Relaxed structures from a DFT study of the etch step *OH + *OH → *O + H2O(g) (H2O forming from OH and a neighbouring OH; once the site has reacted with 2 HBr) on bare α-Al2O3(0001)

They can include metastable forms, forms that only their symmetry keeps from distorting, and reference structures, such as a clean host or a free molecule. Many lattices were held, and may come from another functional. Learned potentials proposed many of the starting structures, and made any amorphous part.

A slab (56 Al, 1 Br, 1 H and 84 O atoms), relaxed in r2SCAN+rVV10 with the first 35 atoms held:
142
Lattice="12.5758 0 0 -6.2879 10.891 0 0 0 22.5" pbc="T T F"
Al 0.001 0 6
Al 8.085 1.556 6
Al 3.594 3.112 6
Al -0.897 4.668 6
Al 7.187 6.224 6
Al 2.696 7.78 6
Al -1.796 9.335 6
O 11.002 0.59 6.137
O 1.299 1.069 6.137
O 3.871 1.453 6.137
O 6.511 2.146 6.137
O 9.383 2.625 6.137
O -0.621 3.009 6.137
O 2.019 3.702 6.137
O 4.892 4.181 6.137
O 7.464 4.565 6.137
O -2.472 5.258 6.137
O 0.401 5.737 6.137
O 2.972 6.121 6.137
O 5.612 6.814 6.137
O -4.091 7.293 6.137
O -1.519 7.677 6.137
O 1.121 8.369 6.137
O 3.994 8.848 6.137
O 6.565 9.233 6.137
O -3.37 9.925 6.137
O -0.498 10.404 6.137
O 2.074 10.789 6.137
Al 5.391 1.038 7.002
Al 0.899 2.594 7.002
Al 8.984 4.149 7.002
Al 4.492 5.705 7.002
Al 0.001 7.261 7.002
Al -4.491 8.817 7.002
Al 3.594 10.373 7.002
Al 2.701 0.511 7.277
Al 10.772 2.076 7.283
Al 6.295 3.63 7.282
Al 1.799 5.194 7.28
Al -2.694 6.744 7.283
Al 5.387 8.296 7.282
Al 0.898 9.857 7.286
O 4.272 0.068 8.274
O 6.794 0.561 8.275
O 9.598 0.933 8.277
O -0.206 1.613 8.284
O 2.299 2.13 8.276
O 5.115 2.487 8.267
O 7.885 3.181 8.272
O 10.409 3.672 8.298
O 0.611 4.043 8.291
O 3.358 4.714 8.298
O 5.884 5.227 8.28
O 8.701 5.6 8.281
O -1.113 6.293 8.275
O 1.4 6.781 8.279
O 4.195 7.148 8.282
O 6.969 7.846 8.282
O -3.096 8.345 8.272
O -0.285 8.708 8.272
O 2.48 9.397 8.28
O 4.987 9.887 8.275
O -4.79 10.288 8.293
Al 8.087 1.561 9.181
Al 3.636 3.091 9.153
Al -0.896 4.705 9.194
Al 7.185 6.218 9.177
Al 2.685 7.78 9.183
Al -1.789 9.335 9.172
Al 6.252 10.87 9.183
Al 0.902 2.592 9.477
Al 5.409 1.031 9.62
Al 8.987 4.146 9.595
Al 4.48 5.714 9.592
Al -0.001 7.278 9.594
Al -4.495 8.812 9.578
Al 3.576 10.371 9.592
O 3.847 1.687 10.436
O 6.707 2.056 10.438
O -3.199 9.813 10.443
O -0.686 10.285 10.44
O 8.367 0.11 10.471
O 11.179 0.47 10.462
O 1.139 1.071 10.548
O 9.209 2.528 10.477
O -0.532 3.171 10.544
O 4.68 4.08 10.454
O 7.469 4.775 10.473
O -2.278 5.141 10.48
O 0.207 5.654 10.473
O 2.965 6.321 10.488
O 5.784 6.709 10.472
O 8.298 7.199 10.469
O -1.517 7.892 10.471
O 1.298 8.265 10.48
O 3.809 8.747 10.475
O 6.582 9.47 10.482
O 2.095 3.513 10.614
Al 2.755 0.471 11.401
Al 10.739 2.057 11.518
Al 6.291 3.602 11.491
Al 1.779 5.223 11.541
Al -2.696 6.773 11.476
Al 5.382 8.302 11.481
Al 0.879 9.888 11.492
Al 3.668 3.128 11.744
Al 7.182 6.226 11.75
Al 12.56 0.004 11.795
Al 8.041 1.549 11.767
Al -0.916 4.716 11.808
Al 2.688 7.798 11.76
Al -1.777 9.382 11.765
Al 0.816 2.653 12.039
O 4.114 0.047 12.548
O 6.909 0.463 12.584
O 9.576 1.137 12.633
O -0.396 1.549 12.58
O 2.422 2.032 12.639
O 5.127 2.641 12.576
O 7.683 3.087 12.623
O -2.04 3.576 12.615
O 0.613 4.268 12.605
O 3.21 4.632 12.621
O 6.059 5.116 12.61
O 8.706 5.823 12.615
O -1.309 6.236 12.643
O 4.211 7.366 12.625
O 6.791 7.764 12.612
O -2.916 8.262 12.607
O -0.279 8.938 12.631
O 2.288 9.314 12.626
O 5.152 9.785 12.637
O -4.744 10.498 12.604
O 1.571 6.7 12.651
Al 8.967 4.163 12.806
Al 4.494 5.712 12.819
Al -0.003 7.29 12.83
Al -4.489 8.835 12.792
Al 3.578 10.379 12.828
Al 5.402 1.036 13.236
H 2.56 1.72 13.545
Br 5.143 1.076 15.516

A slab (56 Al, 1 Br, 1 H and 84 O atoms), relaxed in r2SCAN+rVV10 with the first 35 atoms held:
142
Lattice="12.5758 0 0 -6.2879 10.891 0 0 0 22.5" pbc="T T F"
Al 0.001 0 6
Al 8.085 1.556 6
Al 3.594 3.112 6
Al -0.897 4.668 6
Al 7.187 6.224 6
Al 2.696 7.78 6
Al -1.796 9.335 6
O 11.002 0.59 6.137
O 1.299 1.069 6.137
O 3.871 1.453 6.137
O 6.511 2.146 6.137
O 9.383 2.625 6.137
O -0.621 3.009 6.137
O 2.019 3.702 6.137
O 4.892 4.181 6.137
O 7.464 4.565 6.137
O -2.472 5.258 6.137
O 0.401 5.737 6.137
O 2.972 6.121 6.137
O 5.612 6.814 6.137
O -4.091 7.293 6.137
O -1.519 7.677 6.137
O 1.121 8.369 6.137
O 3.994 8.848 6.137
O 6.565 9.233 6.137
O -3.37 9.925 6.137
O -0.498 10.404 6.137
O 2.074 10.789 6.137
Al 5.391 1.038 7.002
Al 0.899 2.594 7.002
Al 8.984 4.149 7.002
Al 4.492 5.705 7.002
Al 0.001 7.261 7.002
Al -4.491 8.817 7.002
Al 3.594 10.373 7.002
Al 2.692 0.52 7.278
Al 10.782 2.075 7.283
Al 6.291 3.633 7.282
Al 1.795 5.188 7.282
Al -2.694 6.74 7.28
Al 5.39 8.298 7.281
Al 0.902 9.853 7.281
O 4.28 0.062 8.286
O 6.79 0.564 8.284
O 9.598 0.932 8.277
O -0.21 1.619 8.276
O 2.305 2.117 8.279
O 5.1 2.486 8.284
O 7.863 3.169 8.287
O 10.376 3.676 8.272
O 0.618 4.047 8.28
O 3.377 4.736 8.278
O 5.89 5.227 8.279
O 8.691 5.598 8.278
O -1.112 6.29 8.279
O 1.402 6.79 8.279
O 4.205 7.157 8.28
O 6.972 7.839 8.279
O -3.09 8.335 8.275
O -0.285 8.719 8.285
O 2.483 9.4 8.279
O 4.997 9.894 8.278
O -4.775 10.263 8.274
Al 0.005 0 9.17
Al 8.097 1.552 9.179
Al 3.586 3.124 9.159
Al -0.9 4.667 9.171
Al 7.184 6.218 9.177
Al 2.697 7.782 9.177
Al -1.798 9.323 9.172
Al 5.391 1.04 9.554
Al 0.889 2.602 9.61
Al 8.984 4.151 9.584
Al 4.491 5.715 9.585
Al 0.006 7.259 9.586
Al -4.5 8.801 9.571
Al 3.605 10.374 9.583
O 1.134 0.965 10.446
O -0.635 3.235 10.437
O -3.189 9.797 10.448
O 8.381 0.11 10.467
O 11.191 0.483 10.464
O 3.872 1.656 10.491
O 6.655 2.02 10.508
O 9.193 2.529 10.474
O 2.214 3.57 10.488
O 4.709 4.087 10.464
O 7.469 4.773 10.475
O -2.302 5.153 10.471
O 0.22 5.644 10.469
O 2.98 6.327 10.48
O 5.791 6.705 10.475
O 8.302 7.195 10.474
O -1.504 7.897 10.474
O 1.3 8.263 10.477
O 3.816 8.753 10.473
O 6.588 9.444 10.475
O -0.684 10.34 10.506
Al 2.679 0.472 11.359
Al 10.814 2.087 11.47
Al 6.289 3.644 11.483
Al 1.781 5.171 11.495
Al -2.691 6.74 11.473
Al 5.398 8.312 11.473
Al 0.926 9.851 11.482
Al 3.594 3.155 11.72
Al -0.883 4.659 11.745
Al 0.012 0.044 11.756
Al 8.118 1.559 11.762
Al 7.187 6.229 11.756
Al 2.702 7.774 11.755
Al -1.793 9.337 11.765
Al 5.429 1.037 12.528
O 4.065 0.018 12.585
O 7.002 0.439 12.616
O 9.634 1.143 12.616
O -0.359 1.573 12.569
O 5.081 2.695 12.609
O 7.688 3.085 12.617
O -2.012 3.566 12.619
O 0.627 4.221 12.585
O 3.197 4.641 12.627
O 6.062 5.121 12.621
O 8.706 5.811 12.62
O -1.294 6.195 12.608
O 1.576 6.673 12.624
O 4.224 7.373 12.623
O 6.79 7.755 12.621
O -2.921 8.24 12.617
O -0.273 8.925 12.623
O 2.318 9.304 12.62
O 5.192 9.8 12.616
O -4.74 10.499 12.596
O 2.413 2.037 12.699
Al 8.989 4.154 12.782
Al 4.49 5.716 12.795
Al 0.002 7.262 12.786
Al -4.496 8.832 12.769
Al 3.615 10.376 12.79
Al 0.752 2.663 13.303
H 2.835 1.608 13.462
Br 0.985 2.517 15.567

A slab (56 Al, 2 Br, 2 H and 84 O atoms), relaxed in r2SCAN+rVV10 with the first 35 atoms held:
144
Lattice="12.5758 0 0 -6.2879 10.891 0 0 0 22.5" pbc="T T F"
Al 0.001 0 6
Al 8.085 1.556 6
Al 3.594 3.112 6
Al -0.897 4.668 6
Al 7.187 6.224 6
Al 2.696 7.78 6
Al -1.796 9.335 6
O 11.002 0.59 6.137
O 1.299 1.069 6.137
O 3.871 1.453 6.137
O 6.511 2.146 6.137
O 9.383 2.625 6.137
O -0.621 3.009 6.137
O 2.019 3.702 6.137
O 4.892 4.181 6.137
O 7.464 4.565 6.137
O -2.472 5.258 6.137
O 0.401 5.737 6.137
O 2.972 6.121 6.137
O 5.612 6.814 6.137
O -4.091 7.293 6.137
O -1.519 7.677 6.137
O 1.121 8.369 6.137
O 3.994 8.848 6.137
O 6.565 9.233 6.137
O -3.37 9.925 6.137
O -0.498 10.404 6.137
O 2.074 10.789 6.137
Al 5.391 1.038 7.002
Al 0.899 2.594 7.002
Al 8.984 4.149 7.002
Al 4.492 5.705 7.002
Al 0.001 7.261 7.002
Al -4.491 8.817 7.002
Al 3.594 10.373 7.002
Al 2.686 0.518 7.277
Al 10.787 2.074 7.283
Al 6.294 3.64 7.276
Al 1.793 5.194 7.283
Al -2.695 6.738 7.281
Al 5.388 8.297 7.286
Al 0.904 9.846 7.283
O 4.28 0.062 8.296
O 6.792 0.574 8.289
O 9.609 0.93 8.273
O -0.2 1.615 8.279
O 2.326 2.108 8.293
O 5.088 2.481 8.279
O 7.854 3.151 8.296
O 10.376 3.671 8.274
O 0.622 4.041 8.28
O 3.372 4.746 8.269
O 5.888 5.22 8.274
O 8.692 5.593 8.269
O -1.113 6.294 8.28
O 1.391 6.799 8.273
O 4.203 7.159 8.277
O 6.975 7.843 8.27
O -3.095 8.331 8.271
O -0.295 8.738 8.298
O 2.479 9.403 8.279
O 4.997 9.894 8.278
O -4.773 10.264 8.274
Al 3.581 3.163 9.141
Al 8.132 1.534 9.18
Al -0.893 4.671 9.176
Al 7.183 6.225 9.171
Al 2.692 7.781 9.187
Al -1.826 9.306 9.184
Al -6.282 10.882 9.179
Al 5.388 1.043 9.472
Al 0.885 2.589 9.619
Al 8.996 4.15 9.581
Al 4.487 5.733 9.623
Al 0.009 7.264 9.601
Al -4.513 8.795 9.586
Al 3.611 10.361 9.597
O -0.642 3.227 10.436
O 4.704 4.045 10.433
O 7.476 4.772 10.438
O 2.951 6.333 10.448
O 5.813 6.715 10.44
O -3.193 9.791 10.449
O 8.377 0.117 10.463
O 11.192 0.485 10.466
O 1.15 0.958 10.461
O 9.162 2.522 10.481
O 2.223 3.549 10.473
O -2.3 5.152 10.466
O 0.22 5.64 10.47
O 8.301 7.188 10.47
O -1.509 7.914 10.482
O 1.295 8.273 10.484
O 3.812 8.748 10.473
O 6.578 9.443 10.48
O 3.965 1.625 10.618
O 6.558 2.003 10.572
O -0.686 10.416 10.563
Al 2.666 0.439 11.415
Al 6.311 3.714 11.395
Al 10.812 2.078 11.481
Al 1.804 5.189 11.518
Al -2.713 6.726 11.476
Al 5.379 8.278 11.494
Al 0.952 9.83 11.53
Al 3.554 3.205 11.719
Al -0.88 4.653 11.746
Al 0.002 0.027 11.766
Al 8.11 1.542 11.802
Al 7.142 6.224 11.764
Al 2.73 7.742 11.775
Al -1.818 9.308 11.814
Al 5.41 0.949 12.016
O 5.989 5.096 12.538
O 4.063 0.003 12.583
O 6.956 0.443 12.591
O 9.631 1.13 12.635
O -0.356 1.569 12.569
O 7.654 3.095 12.604
O -2.03 3.562 12.613
O 0.636 4.207 12.574
O 3.239 4.678 12.589
O 8.679 5.795 12.607
O -1.304 6.186 12.608
O 1.571 6.67 12.633
O 4.24 7.314 12.591
O 6.779 7.743 12.632
O -2.947 8.214 12.639
O -0.277 8.901 12.627
O 2.333 9.288 12.638
O 5.186 9.789 12.627
O -4.758 10.478 12.622
O 2.427 2.04 12.717
O 5.083 2.632 12.657
Al 8.971 4.146 12.812
Al -0.002 7.244 12.825
Al -4.516 8.813 12.839
Al 3.618 10.363 12.855
Al 4.497 5.721 13.246
Al 0.753 2.658 13.324
H 2.867 1.606 13.469
H 5.337 2.946 13.539
Br 4.644 5.421 15.51
Br 0.941 2.513 15.576

A slab (56 Al, 2 Br, 2 H and 84 O atoms), relaxed in r2SCAN+rVV10 with the first 35 atoms held:
144
Lattice="12.5758 0 0 -6.2879 10.891 0 0 0 22.5" pbc="T T F"
Al 0.001 0 6
Al 8.085 1.556 6
Al 3.594 3.112 6
Al -0.897 4.668 6
Al 7.187 6.224 6
Al 2.696 7.78 6
Al -1.796 9.335 6
O 11.002 0.59 6.137
O 1.299 1.069 6.137
O 3.871 1.453 6.137
O 6.511 2.146 6.137
O 9.383 2.625 6.137
O -0.621 3.009 6.137
O 2.019 3.702 6.137
O 4.892 4.181 6.137
O 7.464 4.565 6.137
O -2.472 5.258 6.137
O 0.401 5.737 6.137
O 2.972 6.121 6.137
O 5.612 6.814 6.137
O -4.091 7.293 6.137
O -1.519 7.677 6.137
O 1.121 8.369 6.137
O 3.994 8.848 6.137
O 6.565 9.233 6.137
O -3.37 9.925 6.137
O -0.498 10.404 6.137
O 2.074 10.789 6.137
Al 5.391 1.038 7.002
Al 0.899 2.594 7.002
Al 8.984 4.149 7.002
Al 4.492 5.705 7.002
Al 0.001 7.261 7.002
Al -4.491 8.817 7.002
Al 3.594 10.373 7.002
Al 2.691 0.518 7.276
Al 10.781 2.076 7.284
Al 6.293 3.635 7.279
Al 1.794 5.19 7.282
Al -2.696 6.74 7.282
Al 5.39 8.296 7.281
Al 0.902 9.851 7.281
O 4.283 0.064 8.284
O 6.792 0.566 8.285
O 9.601 0.931 8.277
O -0.203 1.618 8.283
O 2.306 2.115 8.285
O 5.101 2.488 8.277
O 7.862 3.162 8.289
O 10.378 3.671 8.274
O 0.618 4.045 8.281
O 3.374 4.739 8.274
O 5.889 5.227 8.274
O 8.691 5.59 8.27
O -1.113 6.292 8.278
O 1.398 6.793 8.28
O 4.201 7.158 8.279
O 6.967 7.844 8.28
O -3.094 8.336 8.272
O -0.287 8.728 8.289
O 2.482 9.401 8.279
O 4.995 9.892 8.276
O -4.775 10.267 8.272
Al 3.59 3.136 9.15
Al 8.106 1.547 9.186
Al -0.903 4.668 9.172
Al 7.186 6.216 9.172
Al 2.694 7.785 9.18
Al -1.81 9.321 9.173
Al -6.283 10.881 9.152
Al 5.4 1.044 9.525
Al 0.89 2.601 9.612
Al 8.98 4.15 9.589
Al 4.491 5.725 9.587
Al 0.001 7.265 9.59
Al -4.506 8.787 9.604
Al 3.602 10.368 9.588
O -0.631 3.23 10.444
O 8.299 7.162 10.437
O -3.198 9.808 10.435
O 8.381 0.11 10.469
O 11.194 0.49 10.454
O 1.148 0.952 10.477
O 3.888 1.662 10.475
O 6.639 2.012 10.523
O 9.192 2.524 10.478
O 2.212 3.572 10.487
O 4.704 4.092 10.452
O 7.462 4.763 10.472
O -2.303 5.15 10.472
O 0.216 5.644 10.466
O 2.973 6.33 10.479
O 5.787 6.708 10.467
O -1.512 7.911 10.466
O 1.296 8.271 10.479
O 3.818 8.753 10.478
O 6.588 9.47 10.485
O -0.696 10.38 10.537
Al 2.719 0.481 11.306
Al 10.815 2.086 11.473
Al 6.29 3.649 11.494
Al 1.776 5.185 11.493
Al -2.715 6.755 11.47
Al 5.419 8.304 11.493
Al 0.918 9.849 11.499
Al 12.548 0.014 11.714
Al 3.598 3.178 11.706
Al -0.893 4.672 11.742
Al 7.188 6.241 11.744
Al 8.121 1.553 11.778
Al 2.703 7.777 11.757
Al -1.843 9.322 11.784
Al 5.42 1.02 12.352
O 4.027 0.028 12.561
O 6.993 0.44 12.613
O 9.644 1.136 12.621
O -0.332 1.544 12.566
O 5.072 2.679 12.583
O 7.693 3.085 12.619
O -2.007 3.561 12.625
O 0.621 4.234 12.587
O 3.196 4.648 12.63
O 6.059 5.123 12.616
O 8.699 5.808 12.622
O -1.304 6.202 12.603
O 1.564 6.681 12.622
O 4.221 7.373 12.63
O 6.811 7.765 12.582
O -2.979 8.234 12.576
O -0.299 8.928 12.621
O 2.309 9.299 12.632
O 5.18 9.8 12.621
O 2.414 2.025 12.68
O -4.774 10.41 12.708
Al 8.992 4.155 12.8
Al 4.494 5.721 12.825
Al -0.011 7.27 12.807
Al 3.603 10.368 12.828
Al 0.748 2.679 13.287
Al -4.482 8.641 13.312
H 1.527 0.014 13.547
H 2.922 1.738 13.459
Br 1.045 2.361 15.52
Br -4.49 8.928 15.563

A slab (56 Al, 2 Br, 2 H and 84 O atoms), relaxed in r2SCAN+rVV10 with the first 35 atoms held:
144
Lattice="12.5758 0 0 -6.2879 10.891 0 0 0 22.5" pbc="T T F"
Al 0.001 0 6
Al 8.085 1.556 6
Al 3.594 3.112 6
Al -0.897 4.668 6
Al 7.187 6.224 6
Al 2.696 7.78 6
Al -1.796 9.335 6
O 11.002 0.59 6.137
O 1.299 1.069 6.137
O 3.871 1.453 6.137
O 6.511 2.146 6.137
O 9.383 2.625 6.137
O -0.621 3.009 6.137
O 2.019 3.702 6.137
O 4.892 4.181 6.137
O 7.464 4.565 6.137
O -2.472 5.258 6.137
O 0.401 5.737 6.137
O 2.972 6.121 6.137
O 5.612 6.814 6.137
O -4.091 7.293 6.137
O -1.519 7.677 6.137
O 1.121 8.369 6.137
O 3.994 8.848 6.137
O 6.565 9.233 6.137
O -3.37 9.925 6.137
O -0.498 10.404 6.137
O 2.074 10.789 6.137
Al 5.391 1.038 7.002
Al 0.899 2.594 7.002
Al 8.984 4.149 7.002
Al 4.492 5.705 7.002
Al 0.001 7.261 7.002
Al -4.491 8.817 7.002
Al 3.594 10.373 7.002
Al 2.692 0.519 7.279
Al 10.781 2.073 7.283
Al 6.292 3.634 7.283
Al 1.797 5.189 7.28
Al -2.696 6.741 7.279
Al 5.39 8.297 7.282
Al 0.903 9.853 7.28
O 4.279 0.067 8.287
O 6.789 0.564 8.286
O 9.598 0.931 8.277
O -0.209 1.619 8.277
O 2.304 2.121 8.285
O 5.103 2.486 8.286
O 7.865 3.166 8.286
O 10.376 3.672 8.272
O 0.619 4.046 8.286
O 3.376 4.734 8.276
O 5.889 5.221 8.28
O 8.693 5.596 8.276
O -1.116 6.291 8.274
O 1.397 6.79 8.274
O 4.204 7.155 8.278
O 6.978 7.842 8.271
O -3.088 8.337 8.273
O -0.287 8.721 8.283
O 2.48 9.399 8.277
O 4.997 9.893 8.276
O -4.774 10.266 8.274
Al 3.595 3.129 9.146
Al 8.097 1.549 9.18
Al -0.911 4.667 9.164
Al 7.185 6.22 9.173
Al 2.695 7.781 9.173
Al -1.8 9.327 9.171
Al -6.284 10.887 9.169
Al 5.397 1.039 9.562
Al 0.889 2.599 9.607
Al 8.979 4.149 9.588
Al 4.504 5.721 9.613
Al -0.001 7.272 9.576
Al -4.499 8.796 9.572
Al 3.605 10.366 9.585
O -0.629 3.233 10.444
O 0.206 5.645 10.444
O 5.818 6.718 10.439
O -3.187 9.797 10.447
O 8.38 0.105 10.466
O 11.194 0.479 10.459
O 1.136 0.97 10.452
O 3.864 1.66 10.487
O 6.653 2.024 10.517
O 9.196 2.526 10.476
O 2.222 3.588 10.503
O 4.687 4.085 10.482
O 7.469 4.768 10.47
O -2.297 5.147 10.47
O 2.964 6.314 10.456
O 8.312 7.194 10.471
O -1.505 7.896 10.473
O 1.299 8.251 10.477
O 3.815 8.741 10.463
O 6.59 9.444 10.475
O -0.682 10.333 10.504
Al 2.682 0.464 11.353
Al 1.752 5.209 11.376
Al 10.807 2.076 11.466
Al 6.284 3.666 11.505
Al -2.692 6.738 11.471
Al 5.396 8.282 11.47
Al 0.935 9.838 11.48
Al 3.618 3.141 11.698
Al -0.88 4.654 11.742
Al 7.176 6.221 11.748
Al 0.009 0.024 11.752
Al 8.115 1.557 11.763
Al 2.737 7.743 11.761
Al -1.787 9.336 11.764
O 4.069 0.024 12.582
O 7.009 0.429 12.62
Al 5.44 1.037 12.57
O 9.633 1.128 12.612
O -0.369 1.555 12.57
O 5.076 2.693 12.622
O 7.692 3.083 12.624
O -2.001 3.562 12.628
O 0.678 4.224 12.556
O 6.039 5.132 12.589
O 8.71 5.806 12.61
O -1.278 6.19 12.603
O 1.582 6.64 12.601
O 4.251 7.318 12.573
O 6.797 7.749 12.622
O -2.916 8.24 12.617
O -0.268 8.92 12.625
O 2.325 9.279 12.617
O 5.19 9.786 12.611
O -4.736 10.501 12.597
O 2.419 2.072 12.708
O 3.255 4.683 12.721
Al 8.994 4.151 12.803
Al 0.017 7.261 12.79
Al -4.493 8.829 12.78
Al 3.613 10.36 12.808
Al 0.727 2.654 13.283
Al 4.639 5.816 13.322
H 2.839 1.629 13.465
H 2.685 4.555 13.5
Br 1.033 2.682 15.535
Br 4.409 5.682 15.575

A slab (56 Al, 2 Br, 2 H and 84 O atoms), relaxed in r2SCAN+rVV10 with the first 35 atoms held:
144
Lattice="12.5758 0 0 -6.2879 10.891 0 0 0 22.5" pbc="T T F"
Al 0.001 0 6
Al 8.085 1.556 6
Al 3.594 3.112 6
Al -0.897 4.668 6
Al 7.187 6.224 6
Al 2.696 7.78 6
Al -1.796 9.335 6
O 11.002 0.59 6.137
O 1.299 1.069 6.137
O 3.871 1.453 6.137
O 6.511 2.146 6.137
O 9.383 2.625 6.137
O -0.621 3.009 6.137
O 2.019 3.702 6.137
O 4.892 4.181 6.137
O 7.464 4.565 6.137
O -2.472 5.258 6.137
O 0.401 5.737 6.137
O 2.972 6.121 6.137
O 5.612 6.814 6.137
O -4.091 7.293 6.137
O -1.519 7.677 6.137
O 1.121 8.369 6.137
O 3.994 8.848 6.137
O 6.565 9.233 6.137
O -3.37 9.925 6.137
O -0.498 10.404 6.137
O 2.074 10.789 6.137
Al 5.391 1.038 7.002
Al 0.899 2.594 7.002
Al 8.984 4.149 7.002
Al 4.492 5.705 7.002
Al 0.001 7.261 7.002
Al -4.491 8.817 7.002
Al 3.594 10.373 7.002
Al 2.69 0.52 7.272
Al 10.783 2.076 7.285
Al 6.293 3.639 7.282
Al 1.796 5.193 7.283
Al -2.696 6.737 7.278
Al 5.387 8.295 7.283
Al 0.906 9.849 7.281
O 4.279 0.061 8.292
O 6.793 0.568 8.29
O 9.606 0.932 8.278
O -0.203 1.621 8.281
O 2.311 2.118 8.284
O 5.098 2.477 8.279
O 7.857 3.159 8.297
O 10.375 3.674 8.274
O 0.622 4.046 8.288
O 3.366 4.74 8.269
O 5.89 5.229 8.268
O 8.688 5.593 8.277
O -1.114 6.293 8.278
O 1.394 6.796 8.275
O 4.202 7.162 8.278
O 6.974 7.842 8.273
O -3.091 8.327 8.26
O -0.284 8.726 8.284
O 2.484 9.403 8.28
O 5.002 9.894 8.281
O -4.774 10.267 8.275
Al 3.59 3.145 9.131
Al 8.114 1.543 9.187
Al -0.904 4.673 9.166
Al 7.176 6.21 9.185
Al 2.692 7.782 9.19
Al -1.799 9.3 9.159
Al -6.284 10.89 9.165
Al 5.402 1.04 9.52
Al 0.888 2.619 9.621
Al 8.972 4.157 9.593
Al 4.491 5.747 9.621
Al 0.017 7.26 9.599
Al -4.519 8.77 9.558
Al 3.608 10.367 9.594
O -0.642 3.239 10.441
O 4.722 4.084 10.401
O 5.816 6.734 10.442
O -3.191 9.754 10.401
O 8.382 0.119 10.467
O 11.206 0.494 10.461
O 1.156 0.983 10.461
O 3.862 1.668 10.509
O 9.18 2.529 10.482
O 2.214 3.555 10.528
O 7.463 4.77 10.475
O -2.306 5.157 10.472
O 0.22 5.641 10.471
O 2.953 6.337 10.456
O 8.304 7.19 10.469
O -1.501 7.906 10.473
O 1.299 8.276 10.482
O 3.824 8.76 10.478
O 6.614 9.466 10.502
O -0.691 10.368 10.522
O 6.599 2.007 10.564
Al 2.718 0.396 11.208
Al 10.801 2.092 11.457
Al 6.284 3.693 11.528
Al 1.796 5.186 11.542
Al -2.716 6.752 11.475
Al 5.382 8.283 11.504
Al 0.948 9.845 11.51
Al 3.667 3.288 11.661
Al -0.894 4.697 11.722
Al 0.007 0.066 11.753
Al 8.112 1.557 11.794
Al 7.144 6.234 11.778
Al 2.736 7.745 11.779
Al -1.778 9.334 11.774
Al 5.419 1.061 12.286
O 4.03 0.056 12.504
O 6.976 0.441 12.609
O 9.642 1.137 12.619
O -0.359 1.588 12.577
O 5.036 2.699 12.605
O 7.693 3.097 12.629
O -1.999 3.577 12.636
O 0.594 4.257 12.611
O 3.211 4.667 12.621
O 5.993 5.148 12.585
O 8.692 5.817 12.618
O -1.311 6.221 12.603
O 1.567 6.684 12.637
O 4.246 7.315 12.593
O 6.804 7.787 12.621
O -2.94 8.272 12.61
O -0.273 8.928 12.636
O 2.337 9.298 12.627
O 5.211 9.816 12.63
O -4.704 10.592 12.615
Al 8.991 4.167 12.832
Al -0.001 7.267 12.83
Al -4.507 8.883 12.768
Al 3.626 10.37 12.841
Al 4.483 5.719 13.285
H 2.152 1.095 13.502
O 2.191 2.098 13.462
Al 0.367 2.826 13.522
H 2.821 2.437 14.122
Br 4.438 5.625 15.57
Br -0.012 2.915 15.748
